Relaxed surfaces of TaInF6 (P2/c)

Miller indices refer to the conventional cell with roughly a = 5.2 Å, b = 5.2 Å, c = 10.3 Å, beta = 96.0°. A slab's termination, or an adsorbate's site, needn't be the most stable one. Unless it was free, the lattice is the bulk crystal's, which may come from another functional.

A (102) slab (36 F, 6 In and 6 Ta atoms), relaxed in r2SCAN with the first 16 atoms held:
48
Lattice="5.1298 0 0 0 15.0526 0 0 0 25.4682" pbc="T T F"
F 0.687 2.957 10.971
F 4.443 10.484 10.971
F 4.216 4.81 12.098
F 0.914 12.336 12.098
F 3.606 2.206 12.307
F 1.524 9.733 12.307
Ta 0 3.26 12.734
In 2.602 7.023 12.734
Ta 0 10.787 12.734
In 2.528 14.55 12.734
F 1.524 4.314 13.161
F 3.606 11.84 13.161
F 0.914 1.711 13.37
F 4.216 9.237 13.37
F 4.443 3.563 14.497
F 0.687 11.09 14.497
F 1.115 6.48 7.746
F 4.015 14.006 7.746
F 0.525 1.008 8.529
F 4.605 8.535 8.529
F 4.001 5.881 9.083
F 1.129 13.407 9.083
In 2.555 3.653 9.333
Ta 0.341 7.087 9.347
In 2.575 11.179 9.333
Ta 4.788 14.613 9.347
F 3.292 0.646 9.784
F 1.838 8.173 9.784
F 1.304 5.605 10.218
F 3.826 13.131 10.218
F 4.722 7.483 11.071
F 0.408 15.01 11.071
F 4.722 6.564 14.397
F 0.408 14.09 14.397
F 3.826 0.916 15.25
F 1.304 8.442 15.25
F 1.838 5.874 15.685
F 3.292 13.401 15.685
In 2.575 2.868 16.136
Ta 0.341 6.96 16.121
In 2.555 10.394 16.136
Ta 4.788 14.486 16.121
F 1.129 0.64 16.385
F 4.001 8.166 16.385
F 4.605 5.512 16.939
F 0.525 13.039 16.939
F 4.015 0.041 17.722
F 1.115 7.567 17.722

A (10-2) slab (36 F, 6 In and 6 Ta atoms), relaxed in r2SCAN:
48
Lattice="5.1298 0 0 0 14.1003 0 0 0 25.4534" pbc="T T F"
F 0.642 6.322 7.494
F 4.488 13.372 7.494
F 1.694 0.585 8
F 3.436 7.635 8
F 4.517 1.762 8.666
F 0.613 8.812 8.666
Ta 0.178 0.041 8.988
Ta 4.952 7.091 8.988
In 2.547 3.412 9.126
In 2.583 10.462 9.126
F 4.151 5.381 9.391
F 0.979 12.432 9.391
F 1.305 6.638 10.1
F 3.825 13.688 10.1
F 1.061 0.782 10.551
F 4.069 7.833 10.551
F 4.157 3.004 11.236
F 0.972 10.054 11.236
F 1.518 3.997 11.612
F 3.611 11.047 11.612
F 4.498 5.456 12.319
F 0.632 12.506 12.319
In 2.535 0.179 12.727
Ta 0 3.704 12.727
In 2.595 7.229 12.727
Ta 0 10.754 12.727
F 0.632 1.952 13.134
F 4.498 9.002 13.134
F 3.611 3.411 13.841
F 1.518 10.461 13.841
F 0.972 4.404 14.217
F 4.157 11.454 14.217
F 4.069 6.626 14.903
F 1.061 13.676 14.903
F 3.825 0.77 15.354
F 1.305 7.821 15.354
F 0.979 2.027 16.062
F 4.151 9.077 16.062
In 2.583 3.997 16.327
In 2.547 11.047 16.327
Ta 0.178 0.317 16.466
Ta 4.952 7.367 16.466
F 0.613 5.646 16.788
F 4.517 12.696 16.788
F 3.436 6.823 17.454
F 1.694 13.873 17.454
F 4.488 1.086 17.959
F 0.642 8.136 17.959

A (110) slab (36 F, 6 In and 6 Ta atoms), relaxed in r2SCAN:
48
Lattice="7.3596 0 0 0.4715 10.0539 0 0 0 25.7061" pbc="T T F"
F 6.559 6.044 7.728
F 0.261 0.471 7.75
F 7.452 3.472 8.003
F 6.032 9.095 8.818
F 1.598 5.541 8.868
Ta 7.134 4.929 9.129
In 3.553 2.069 9.284
In 3.525 7.077 9.303
F 1.344 8.429 9.267
F 5.322 4.388 9.439
Ta 7.574 9.97 9.458
F 6.01 1.478 9.747
F 1.206 0.92 10.218
F 6.838 6.425 10.342
F 0.396 3.959 10.65
F 3.853 0.222 11.151
F 7.187 9.383 11.253
F 2.987 5.686 11.464
F 3.711 3.079 11.599
F 2.465 8.551 12.002
F 5.394 4.999 12.456
F 5.015 8.073 12.556
In 7.393 7.021 12.752
Ta 3.603 4.524 12.853
Ta 3.839 9.551 12.853
In 7.173 2.027 12.954
F 2.191 0.975 13.15
F 1.812 4.048 13.25
F 4.741 0.497 13.704
F 3.495 5.969 14.107
F 4.219 3.362 14.242
F 0.491 9.719 14.453
F 3.353 8.826 14.556
F 6.809 5.089 15.056
F 0.368 2.622 15.364
F 6 8.128 15.488
F 1.196 7.57 15.959
Ta 7.463 9.131 16.248
F 1.884 4.659 16.267
F 5.862 0.619 16.439
In 3.681 1.971 16.403
In 3.652 6.979 16.423
Ta 7.431 4.118 16.577
F 5.608 3.507 16.839
F 1.645 10.007 16.888
F 7.113 5.576 17.703
F 0.647 3.004 17.978
F 6.945 8.577 17.956

A (001) slab (48 F, 8 In and 8 Ta atoms), relaxed in r2SCAN with the first 34 atoms held:
64
Lattice="5.1298 0 0 0 10.5544 0 0 0 34.987" pbc="T T F"
In 2.602 3.461 12.472
In 2.602 8.738 12.472
F 4.443 1.937 13.467
F 4.443 7.214 13.467
F 1.524 0.486 13.961
F 1.524 5.764 13.961
F 4.216 4.685 14.422
F 4.216 9.962 14.422
Ta 0 0.986 14.983
Ta 0 6.264 14.983
F 0.914 2.565 15.543
F 0.914 7.842 15.543
F 3.606 1.486 16.004
F 3.606 6.764 16.004
F 0.687 0.036 16.498
F 0.687 5.313 16.498
In 2.528 3.789 17.493
In 2.528 9.067 17.493
F 0.687 2.266 18.489
F 0.687 7.543 18.489
F 3.606 0.815 18.983
F 3.606 6.092 18.983
F 0.914 5.014 19.444
F 0.914 10.291 19.444
Ta 0 1.315 20.004
Ta 0 6.592 20.004
F 4.216 2.894 20.565
F 4.216 8.171 20.565
F 1.524 1.815 21.026
F 1.524 7.092 21.026
F 4.443 0.365 21.52
F 4.443 5.642 21.52
In 2.602 4.118 22.515
In 2.602 9.395 22.515
In 2.683 8.548 7.788
F 0.861 1.408 8.448
F 0.886 6.794 8.391
F 3.9 5.157 8.512
F 3.791 10.506 9.005
F 1.122 9.506 9.416
Ta 5.018 5.945 9.795
F 3.789 7.485 9.769
F 1.062 4.487 9.882
Ta 0.193 0.583 9.984
F 4.417 2.126 10.572
F 1.721 1.003 11.024
F 0.95 6.908 11.049
F 3.982 5.233 11.245
F 4.659 10.094 11.469
F 4.659 2.762 23.518
F 3.982 7.623 23.742
F 0.95 5.948 23.937
F 1.721 1.299 23.963
F 4.417 0.175 24.415
Ta 0.193 1.719 25.003
F 1.062 8.369 25.105
F 3.789 5.371 25.218
Ta 5.018 6.912 25.192
F 1.122 3.35 25.571
F 3.791 2.35 25.981
F 0.861 0.894 26.539
F 3.9 7.699 26.475
F 0.886 6.062 26.596
In 2.683 4.309 27.199

A (001) slab (72 F, 12 In and 12 Ta atoms), relaxed in r2SCAN with the first 34 atoms held:
96
Lattice="5.1298 0 0 0 10.5544 0 0 0 45.0305" pbc="T T F"
In 2.528 3.789 17.493
In 2.528 9.067 17.493
F 0.687 2.266 18.489
F 0.687 7.543 18.489
F 3.606 0.815 18.983
F 3.606 6.092 18.983
F 0.914 5.014 19.444
F 0.914 10.291 19.444
Ta 0 1.315 20.004
Ta 0 6.592 20.004
F 4.216 2.894 20.565
F 4.216 8.171 20.565
F 1.524 1.815 21.026
F 1.524 7.092 21.026
F 4.443 0.365 21.52
F 4.443 5.642 21.52
In 2.602 4.118 22.515
In 2.602 9.395 22.515
F 4.443 2.595 23.511
F 4.443 7.872 23.511
F 1.524 1.144 24.005
F 1.524 6.421 24.005
F 4.216 0.065 24.466
F 4.216 5.343 24.466
Ta 0 1.644 25.026
Ta 0 6.921 25.026
F 0.914 3.223 25.587
F 0.914 8.5 25.587
F 3.606 2.144 26.047
F 3.606 7.421 26.047
F 0.687 0.693 26.541
F 0.687 5.971 26.541
In 2.528 4.447 27.537
In 2.528 9.724 27.537
In 2.635 8.577 7.762
F 0.835 1.468 8.42
F 0.89 6.813 8.426
F 3.953 5.124 8.542
F 3.764 10.55 8.997
F 1.09 9.559 9.38
F 3.731 7.498 9.711
Ta 4.996 5.997 9.832
Ta 0.17 0.637 9.953
F 1.088 4.58 10.015
F 4.406 2.183 10.548
F 1.709 1.047 10.99
F 0.852 7.04 11.079
F 3.933 5.287 11.263
F 4.657 10.161 11.46
In 2.52 3.505 12.459
In 2.6 8.911 12.492
F 4.46 1.911 13.472
F 4.403 7.261 13.49
F 1.515 5.788 13.874
F 1.534 0.463 13.996
F 4.243 4.701 14.348
F 4.211 9.963 14.455
Ta 0.013 6.278 14.944
Ta 0.001 0.991 15.002
F 0.922 2.568 15.548
F 0.95 7.843 15.507
F 3.61 1.498 16.022
F 3.642 6.725 16.02
F 0.737 5.306 16.433
F 0.686 0.038 16.52
F 0.686 2.921 28.511
F 0.737 8.208 28.598
F 3.61 1.461 29.009
F 3.642 6.789 29.01
F 0.922 0.391 29.482
F 0.95 5.671 29.523
Ta 0.001 1.968 30.029
Ta 0.013 7.236 30.087
F 4.211 3.55 30.575
F 4.243 8.813 30.682
F 1.534 2.496 31.034
F 1.515 7.726 31.157
F 4.403 6.253 31.54
F 4.46 1.048 31.559
In 2.6 4.602 32.539
In 2.52 10.009 32.572
F 4.657 3.352 33.57
F 3.933 8.227 33.768
F 1.709 1.912 34.041
F 0.852 6.474 33.952
F 4.406 0.776 34.482
F 1.088 8.934 35.015
Ta 0.17 2.322 35.077
Ta 4.996 7.517 35.198
F 3.731 6.016 35.32
F 1.09 3.955 35.651
F 3.764 2.963 36.033
F 3.953 8.39 36.488
F 0.835 1.492 36.61
F 0.89 6.701 36.605
In 2.635 4.936 37.269

A (104) slab (60 F, 10 In and 10 Ta atoms), relaxed in r2SCAN with the first 30 atoms held:
80
Lattice="5.1298 0 0 0 23.9719 0 0 0 27.2924" pbc="T T F"
F 0.914 3.137 11.588
F 4.216 15.123 11.588
F 0.687 0.242 11.872
F 4.443 12.228 11.872
F 1.524 5.687 12.153
F 3.606 17.673 12.153
In 2.602 8.402 12.541
In 2.528 20.388 12.541
F 1.524 11.117 12.928
F 3.606 23.103 12.928
F 4.443 4.577 13.209
F 0.687 16.563 13.209
F 4.216 1.682 13.494
F 0.914 13.667 13.494
Ta 0 0.013 13.646
Ta 0 11.999 13.646
F 4.216 10.331 13.799
F 0.914 22.317 13.799
F 4.443 7.436 14.083
F 0.687 19.422 14.083
F 1.524 0.895 14.364
F 3.606 12.881 14.364
In 2.602 3.61 14.752
In 2.528 15.596 14.752
F 1.524 6.326 15.139
F 3.606 18.312 15.139
F 0.687 11.771 15.42
F 4.443 23.757 15.42
F 0.914 8.876 15.705
F 4.216 20.862 15.705
F 1.132 9.505 7.64
F 4.161 21.698 7.673
F 1.302 20.517 8.606
In 2.832 6.27 8.674
F 4.021 8.532 8.73
F 4.647 11.213 9.049
F 0.715 23.145 9.181
Ta 4.966 21.4 9.328
Ta 0.384 9.58 9.356
F 0.751 5.044 9.683
F 1.339 7.886 9.713
F 4.509 16.895 9.658
F 4.016 19.84 9.743
In 2.454 0.624 10.123
F 1.882 10.462 10.104
F 3.478 22.39 10.171
In 2.732 13.519 10.436
F 3.647 3.923 10.644
F 1.533 15.811 10.835
F 4.76 9.366 11.11
F 0.645 21.343 11.097
F 4.174 6.435 11.165
F 0.951 18.463 11.275
Ta 0.013 4.771 11.447
Ta 0.01 16.84 11.412
Ta 5.117 19.227 15.845
Ta 5.12 7.159 15.881
F 4.178 5.536 16.018
F 0.956 17.564 16.127
F 4.484 2.655 16.196
F 0.37 14.633 16.183
F 3.596 8.187 16.457
F 1.483 20.076 16.648
In 2.397 10.48 16.856
F 1.651 1.608 17.122
F 3.248 13.537 17.188
In 2.675 23.375 17.169
F 1.114 4.158 17.549
F 0.621 7.104 17.634
F 3.791 16.113 17.58
F 4.378 18.955 17.61
Ta 4.746 14.418 17.937
Ta 0.164 2.598 17.964
F 4.414 0.853 18.111
F 0.483 12.786 18.243
F 1.109 15.466 18.562
In 2.297 17.728 18.618
F 3.828 3.482 18.687
F 0.969 2.3 19.619
F 3.998 14.493 19.653

A (100) slab (24 F, 4 In and 4 Ta atoms), relaxed in r2SCAN with the first 14 atoms held:
32
Lattice="5.1298 0 0 0 10.065 0 0 0 25.4319" pbc="T T F"
F 1.524 3.636 10.515
F 3.606 8.668 10.515
F 4.443 1.105 11.131
F 0.687 6.138 11.131
F 4.216 4.025 11.622
F 0.914 9.058 11.622
In 2.602 1.999 12.716
In 2.528 7.032 12.716
F 0.914 5.005 13.81
F 4.216 10.038 13.81
F 4.443 2.893 14.301
F 0.687 7.925 14.301
F 1.524 0.362 14.917
F 3.606 5.395 14.917
In 2.673 7.254 8.002
F 4.279 0.144 8.48
F 0.89 5.475 8.575
F 4.418 3.351 8.969
F 0.773 8.231 9.115
F 1.524 0.724 9.665
F 3.589 5.799 9.728
Ta 0.008 4.657 10.086
Ta 0.018 9.75 10.079
Ta 5.122 4.374 15.346
Ta 5.112 9.345 15.353
F 1.541 3.232 15.704
F 3.605 8.307 15.767
F 4.357 0.799 16.317
F 0.712 5.68 16.463
F 4.24 3.556 16.857
F 0.851 8.886 16.952
In 2.456 1.776 17.43

A (302) slab (84 F, 14 In and 14 Ta atoms), relaxed in r2SCAN with the first 48 atoms held:
112
Lattice="5.1298 0 0 0 32.6309 0 0 0 27.5648" pbc="T T F"
F 0.914 6.377 11.776
F 4.216 22.692 11.776
F 4.443 8.535 11.993
F 0.687 24.85 11.993
F 3.606 13.398 12.089
F 1.524 29.714 12.089
In 2.528 4.106 12.158
F 1.524 11.129 12.228
Ta 0 12.264 12.158
In 2.602 20.421 12.158
F 3.606 27.444 12.228
Ta 0 28.579 12.158
F 0.687 15.992 12.323
F 4.443 32.308 12.323
F 0.914 1.835 12.54
F 4.216 18.15 12.54
F 4.216 11.14 13.401
F 0.914 27.455 13.401
F 0.687 13.298 13.618
F 4.443 29.613 13.618
F 3.606 1.846 13.713
F 1.524 18.162 13.713
Ta 0 0.711 13.782
In 2.602 8.869 13.782
Ta 0 17.027 13.782
In 2.528 25.184 13.782
F 0.687 4.44 13.947
F 3.606 15.892 13.852
F 4.443 20.756 13.947
F 1.524 32.207 13.852
F 4.216 6.598 14.164
F 0.914 22.913 14.164
F 0.914 15.903 15.025
F 4.216 32.219 15.025
F 0.687 1.745 15.242
F 4.443 18.061 15.242
F 1.524 6.609 15.337
F 3.606 22.925 15.337
Ta 0 5.474 15.407
In 2.528 13.632 15.407
Ta 0 21.79 15.407
In 2.602 29.948 15.407
F 3.606 4.339 15.476
F 1.524 20.655 15.476
F 4.443 9.203 15.571
F 0.687 25.519 15.571
F 0.914 11.361 15.788
F 4.216 27.677 15.788
F 0.344 3.365 7.638
F 4.786 19.681 7.638
F 3.818 1.248 8.228
F 1.312 17.564 8.228
F 3.177 3.826 9.04
F 0.733 6.628 9.041
F 1.952 20.141 9.04
F 4.397 22.943 9.041
Ta 4.658 2.676 9.15
Ta 0.472 18.992 9.15
In 2.532 10.491 9.274
In 2.598 26.806 9.274
F 4.259 8.748 9.352
F 0.871 25.063 9.352
F 0.995 1.474 9.529
F 4.134 17.789 9.529
F 0.351 3.864 10.412
F 4.779 20.179 10.412
Ta 0.005 7.467 10.531
In 2.574 16.031 10.458
Ta 5.125 23.782 10.531
In 2.555 32.346 10.458
F 3.591 6.411 10.578
F 1.539 8.692 10.562
F 1.539 22.727 10.578
F 3.59 25.007 10.562
F 3.718 1.871 10.715
F 4.379 11.174 10.735
F 1.411 18.186 10.715
F 0.751 27.49 10.735
F 0.853 13.289 10.817
F 4.277 29.604 10.817
F 0.853 4.449 16.747
F 4.277 20.765 16.747
F 4.379 6.564 16.829
F 0.751 22.879 16.829
F 3.718 15.867 16.85
F 1.411 32.183 16.85
F 1.539 9.046 17.003
Ta 0.005 10.271 17.033
F 3.591 11.327 16.987
F 3.59 25.361 17.003
Ta 5.125 26.586 17.033
F 1.539 27.642 16.987
In 2.574 1.707 17.107
In 2.555 18.023 17.107
F 0.351 13.874 17.152
F 4.779 30.19 17.152
F 0.995 16.264 18.035
F 4.134 32.579 18.035
F 4.259 8.99 18.213
F 0.871 25.306 18.213
In 2.532 7.247 18.291
In 2.598 23.563 18.291
Ta 4.658 15.062 18.414
Ta 0.472 31.377 18.414
F 0.733 11.11 18.524
F 3.177 13.912 18.525
F 4.397 27.426 18.524
F 1.952 30.228 18.525
F 1.312 0.174 19.336
F 3.818 16.489 19.336
F 0.344 14.373 19.927
F 4.786 30.688 19.927
